Relaxed structures: P4/mmm TiAlN2(001) [rock salt (100)] on Pmn21 Ag3PS4(100)

5 cells of TiAlN2(001) on 1 of Ag3PS4(100), with [2-10] along [001]; the film is strained by +4.9% and −0.7% in the plane and −1.1% along its normal. The learned potential PET-MAD placed the film on the substrate, for up to three pairs of terminations. DFT then relaxed up to 6 Å on each side of the interface, with the rest of the substrate held and the rest of the film rigid, and the same atoms of each slab alone.

The interface (18 Ag, 15 Al, 30 N, 6 P, 24 S and 15 Ti atoms), relaxed in r2SCAN+rVV10:
108
Lattice="6.4887 0 0 0 6.8547 0 0 0 48" pbc="T T F"
S 2.306 4.721 6.973
Ag 2.639 2.482 7.587
S 5.258 5.432 8.305
P 3.236 5.496 8.595
S 2.385 0.536 8.854
Ag 6.286 0.552 9.274
Ag 3.548 2.122 10.437
S 2.688 4.559 10.378
Ag 0.139 4.883 10.546
S 5.987 2.406 10.861
P 0.167 1.339 12.514
S 2.207 1.321 12.514
Ag 3.223 5.852 12.514
S 5.789 6.331 12.514
S 6.021 2.363 14.19
Ag 0.337 4.81 14.201
Ag 3.581 2.045 14.606
S 2.776 4.492 14.618
S 2.545 0.523 16.293
Ag 6.468 1.003 16.293
P 3.411 5.516 16.293
S 5.451 5.534 16.293
Ag 3.581 2.045 17.98
S 2.776 4.492 17.968
S 6.021 2.363 18.397
Ag 0.337 4.81 18.385
P 0.167 1.339 20.072
S 2.207 1.321 20.072
Ag 3.223 5.852 20.072
S 5.789 6.331 20.072
S 6.021 2.363 21.747
Ag 0.337 4.81 21.758
Ag 3.581 2.045 22.163
S 2.776 4.492 22.175
Ag 0.098 0.545 23.462
S 2.611 0.536 23.894
P 3.396 5.471 23.887
S 5.428 5.301 24.098
Ag 3.572 2.308 25.361
S 6.08 2.146 25.517
S 2.484 4.551 25.486
Ag 0.1 5.128 26.624
Ag 2.745 6.341 27.426
P 6.047 1.706 27.474
S 5.164 6.769 28.039
S 1.536 1.544 28.126
S 5.056 3.309 28.355
Ag 2.047 3.987 28.381
Ti 0.105 4.071 30.63
Ti 1.435 1.349 30.699
Ti 4.062 2.709 30.696
Ti 2.717 5.48 30.675
Ti 5.331 6.811 30.67
N 3.379 0.654 30.773
N 5.997 2.004 30.849
N 2.09 3.363 30.839
N 4.666 4.793 30.815
N 0.777 6.142 30.785
Al 3.382 0.652 32.759
N 1.445 1.319 32.792
Al 5.986 2.013 32.781
N 4.037 2.703 32.781
Al 2.084 3.404 32.773
N 0.142 4.092 32.76
Al 4.682 4.78 32.764
N 2.726 5.455 32.778
Al 0.782 6.127 32.756
N 5.321 6.819 32.78
Ti 1.441 1.33 34.835
N 5.982 2.023 34.849
Ti 4.036 2.71 34.826
N 2.085 3.392 34.848
Ti 0.137 4.082 34.832
N 4.679 4.765 34.848
Ti 2.73 5.452 34.835
Ti 5.325 6.816 34.832
N 3.384 0.651 34.854
N 0.786 6.134 34.853
Al 3.384 0.651 36.905
N 1.437 1.337 36.905
Al 5.979 2.022 36.905
N 4.032 2.708 36.905
Al 2.086 3.393 36.905
N 0.139 4.079 36.905
Al 4.681 4.764 36.905
N 2.735 5.449 36.905
Al 0.788 6.135 36.905
N 5.33 6.82 36.905
N 3.383 0.651 38.952
Ti 1.436 1.336 38.965
N 5.978 2.022 38.952
Ti 4.031 2.707 38.965
N 2.085 3.393 38.952
Ti 0.138 4.078 38.965
N 4.681 4.764 38.952
Ti 2.733 5.449 38.965
N 0.787 6.135 38.952
Ti 5.329 6.82 38.965
Al 3.384 0.655 41.001
Al 5.979 2.026 41.001
Al 2.086 3.397 41.001
Al 4.682 4.768 41.001
Al 0.788 6.138 41.001
N 1.432 1.334 41.089
N 4.027 2.705 41.089
N 0.134 4.076 41.089
N 2.729 5.447 41.089
N 5.325 6.818 41.089

The slab of Pmn21 Ag3PS4(100) alone (18 Ag, 6 P and 24 S atoms), relaxed in r2SCAN+rVV10:
48
Lattice="6.4887 0 0 0 6.8547 0 0 0 35.84" pbc="T T F"
S 2.306 4.721 7.049
Ag 2.639 2.482 7.663
S 5.258 5.432 8.381
P 3.236 5.496 8.671
S 2.385 0.536 8.93
Ag 6.286 0.552 9.349
Ag 3.548 2.122 10.512
S 2.688 4.559 10.454
Ag 0.139 4.883 10.622
S 5.987 2.406 10.937
P 0.167 1.339 12.59
S 2.207 1.321 12.59
Ag 3.223 5.852 12.59
S 5.789 6.331 12.59
S 6.021 2.363 14.265
Ag 0.337 4.81 14.277
Ag 3.581 2.045 14.682
S 2.776 4.492 14.694
S 2.545 0.523 16.369
Ag 6.468 1.003 16.369
P 3.411 5.516 16.369
S 5.451 5.534 16.369
S 2.776 4.492 18.044
Ag 3.581 2.045 18.056
S 6.021 2.363 18.472
Ag 0.337 4.81 18.461
P 0.167 1.339 20.148
S 2.207 1.321 20.148
Ag 3.223 5.852 20.148
S 5.789 6.331 20.148
S 6.021 2.363 21.823
Ag 0.337 4.81 21.834
Ag 3.581 2.045 22.239
S 2.776 4.492 22.251
Ag 6.452 0.807 23.811
P 3.434 5.492 23.938
S 2.561 0.524 23.961
S 5.457 5.397 24.038
Ag 3.948 2.071 25.261
S 2.609 4.511 25.583
S 6.35 2.47 25.704
Ag 0.213 5.065 26.555
Ag 3.21 6.573 27.03
P 0.024 1.773 27.67
Ag 3.589 3.444 27.742
S 5.609 6.801 27.948
S 2.009 1.549 28.203
S 5.799 3.279 28.821

The strained slab of P4/mmm TiAlN2(001) [rock salt (100)] alone (15 Al, 30 N and 15 Ti atoms), relaxed in r2SCAN+rVV10:
60
Lattice="6.4887 0 0 0 6.8547 0 0 0 24" pbc="T T F"
N 3.399 0.659 6.813
Ti 1.452 1.343 6.847
N 5.994 2.029 6.813
Ti 4.047 2.716 6.847
N 2.101 3.401 6.813
Ti 0.154 4.086 6.847
N 4.697 4.771 6.813
Ti 2.75 5.457 6.847
N 0.803 6.143 6.813
Ti 5.345 6.828 6.847
N 1.452 1.345 8.842
N 4.047 2.715 8.842
N 0.155 4.087 8.842
N 2.75 5.457 8.842
N 5.346 6.828 8.842
Al 3.399 0.658 8.852
Al 5.994 2.03 8.852
Al 2.101 3.401 8.852
Al 4.697 4.771 8.852
Al 0.803 6.143 8.852
N 3.399 0.659 10.908
Ti 1.453 1.344 10.913
N 5.995 2.03 10.908
Ti 4.048 2.715 10.913
N 2.102 3.401 10.908
Ti 0.155 4.086 10.913
N 4.697 4.772 10.908
Ti 2.75 5.457 10.913
N 0.804 6.143 10.908
Ti 5.346 6.828 10.913
Al 3.4 0.659 12.975
N 1.453 1.344 12.975
Al 5.995 2.03 12.975
N 4.048 2.716 12.975
Al 2.102 3.401 12.975
N 0.155 4.086 12.975
Al 4.697 4.772 12.975
N 2.751 5.457 12.975
Al 0.804 6.143 12.975
N 5.346 6.828 12.975
N 3.399 0.659 15.022
Ti 1.452 1.344 15.034
N 5.994 2.03 15.022
Ti 4.047 2.715 15.034
N 2.101 3.401 15.022
Ti 0.154 4.086 15.034
N 4.697 4.772 15.022
Ti 2.749 5.457 15.034
N 0.803 6.143 15.022
Ti 5.345 6.828 15.034
Al 3.4 0.663 17.07
Al 5.995 2.034 17.07
Al 2.102 3.405 17.07
Al 4.698 4.775 17.07
Al 0.804 6.146 17.07
N 1.448 1.342 17.158
N 4.043 2.713 17.158
N 0.15 4.084 17.158
N 2.745 5.455 17.158
N 5.341 6.826 17.158

The interface (18 Ag, 15 Al, 30 N, 6 P, 24 S and 15 Ti atoms), relaxed in r2SCAN+rVV10:
108
Lattice="6.4887 0 0 0 6.8547 0 0 0 48" pbc="T T F"
S 2.306 4.721 7.086
Ag 2.639 2.482 7.7
S 5.258 5.432 8.418
P 3.236 5.496 8.708
S 2.385 0.536 8.966
Ag 6.286 0.552 9.386
Ag 3.548 2.122 10.549
S 2.688 4.559 10.49
Ag 0.139 4.883 10.659
S 5.987 2.406 10.973
P 0.167 1.339 12.627
S 2.207 1.321 12.627
Ag 3.223 5.852 12.627
S 5.789 6.331 12.627
S 6.021 2.363 14.302
Ag 0.337 4.81 14.314
Ag 3.581 2.045 14.719
S 2.776 4.492 14.731
S 2.545 0.523 16.406
Ag 6.468 1.003 16.406
P 3.411 5.516 16.406
S 5.451 5.534 16.406
Ag 3.581 2.045 18.092
S 2.776 4.492 18.081
S 6.021 2.363 18.509
Ag 0.337 4.81 18.497
P 0.167 1.339 20.184
S 2.207 1.321 20.184
Ag 3.223 5.852 20.184
S 5.789 6.331 20.184
S 6.021 2.363 21.859
Ag 0.337 4.81 21.871
Ag 3.581 2.045 22.276
S 2.776 4.492 22.288
Ag 0.127 0.561 23.601
S 2.641 0.561 24.023
P 3.395 5.485 23.988
S 5.426 5.304 24.176
S 6.05 2.134 25.633
S 2.527 4.566 25.612
Ag 3.458 2.204 25.774
Ag 0.137 4.941 26.637
Ag 2.927 6.326 27.471
P 6.118 1.668 27.589
S 1.637 1.697 28.176
S 5.448 6.653 28.152
S 4.909 3.131 28.41
Ag 2.203 4.087 28.707
Al 2.723 6.183 30.063
Al 4.386 2.773 30.79
Al 5.626 6.776 30.755
N 3.746 0.756 30.85
N 5.223 4.814 30.948
N 1.072 6.469 30.918
Al 1.622 1.514 30.985
N 6.275 2.14 31.005
N 2.357 3.281 30.974
Al 0.463 3.998 31.032
Ti 3.694 0.668 32.941
Ti 2.478 3.546 32.94
Ti 4.979 4.899 32.88
Ti 1.169 6.228 32.944
N 5.66 0.036 33.027
Ti 6.239 2.031 33.008
N 4.357 2.79 33.024
N 0.492 4.163 33.035
N 1.754 1.426 33.053
N 3.066 5.528 33.102
Al 1.774 1.431 35.044
Al 0.469 4.168 35.029
Al 5.656 0.013 35.061
N 3.717 0.733 35.067
N 6.3 2.106 35.081
Al 4.358 2.798 35.051
N 2.419 3.463 35.074
N 5.027 4.845 35.07
Al 3.07 5.535 35.081
N 1.111 6.219 35.069
N 5.662 0.047 37.135
Ti 3.715 0.732 37.135
N 1.768 1.418 37.135
Ti 6.311 2.103 37.135
N 4.364 2.789 37.135
Ti 2.417 3.474 37.135
N 0.471 4.16 37.135
Ti 5.013 4.845 37.135
N 3.066 5.531 37.135
Ti 1.12 6.216 37.135
Al 5.662 0.049 39.19
N 3.713 0.731 39.19
Al 1.768 1.42 39.19
N 6.308 2.102 39.19
Al 4.364 2.791 39.19
N 2.415 3.473 39.19
Al 0.47 4.162 39.19
N 5.011 4.843 39.19
Al 3.066 5.533 39.19
N 1.117 6.214 39.19
N 5.657 0.046 41.209
Ti 3.709 0.731 41.173
N 1.764 1.417 41.209
Ti 6.305 2.102 41.173
N 4.36 2.788 41.209
Ti 2.412 3.473 41.173
N 0.466 4.159 41.209
Ti 5.007 4.844 41.173
N 3.062 5.53 41.209
Ti 1.114 6.215 41.173

The strained slab of P4/mmm TiAlN2(001) [rock salt (100)] alone (15 Al, 30 N and 15 Ti atoms), relaxed in r2SCAN+rVV10:
60
Lattice="6.4887 0 0 0 6.8547 0 0 0 24" pbc="T T F"
N 3.761 0.786 6.811
N 6.356 2.159 6.811
N 2.463 3.529 6.811
N 5.058 4.9 6.811
N 1.165 6.272 6.811
Al 5.714 0.125 6.925
Al 1.821 1.496 6.925
Al 4.416 2.868 6.925
Al 0.523 4.237 6.924
Al 3.118 5.61 6.924
N 5.71 0.111 8.945
Ti 3.763 0.797 8.941
N 1.817 1.482 8.945
Ti 6.359 2.168 8.941
N 4.412 2.853 8.945
Ti 2.466 3.539 8.941
N 0.519 4.224 8.945
Ti 5.061 4.91 8.941
N 3.114 5.595 8.945
Ti 1.167 6.28 8.941
Al 5.71 0.111 11.013
N 3.764 0.797 11.016
Al 1.817 1.482 11.013
N 6.359 2.168 11.016
Al 4.412 2.853 11.013
N 2.466 3.539 11.016
Al 0.519 4.224 11.013
N 5.061 4.91 11.016
Al 3.115 5.595 11.013
N 1.168 6.281 11.016
N 5.71 0.111 13.082
Ti 3.764 0.797 13.082
N 1.817 1.482 13.082
Ti 6.359 2.168 13.082
N 4.413 2.853 13.082
Ti 2.466 3.539 13.082
N 0.519 4.224 13.082
Ti 5.061 4.91 13.082
N 3.115 5.595 13.082
Ti 1.168 6.281 13.082
Al 5.71 0.114 15.137
N 3.762 0.795 15.137
Al 1.817 1.485 15.137
N 6.357 2.166 15.137
Al 4.412 2.856 15.137
N 2.464 3.537 15.137
Al 0.519 4.227 15.137
N 5.059 4.908 15.137
Al 3.115 5.598 15.137
N 1.166 6.279 15.137
Ti 3.758 0.796 17.12
Ti 6.353 2.167 17.12
Ti 2.46 3.537 17.12
Ti 5.056 4.908 17.12
Ti 1.162 6.279 17.12
N 5.706 0.111 17.156
N 1.813 1.482 17.156
N 4.408 2.853 17.156
N 0.515 4.224 17.156
N 3.111 5.595 17.156
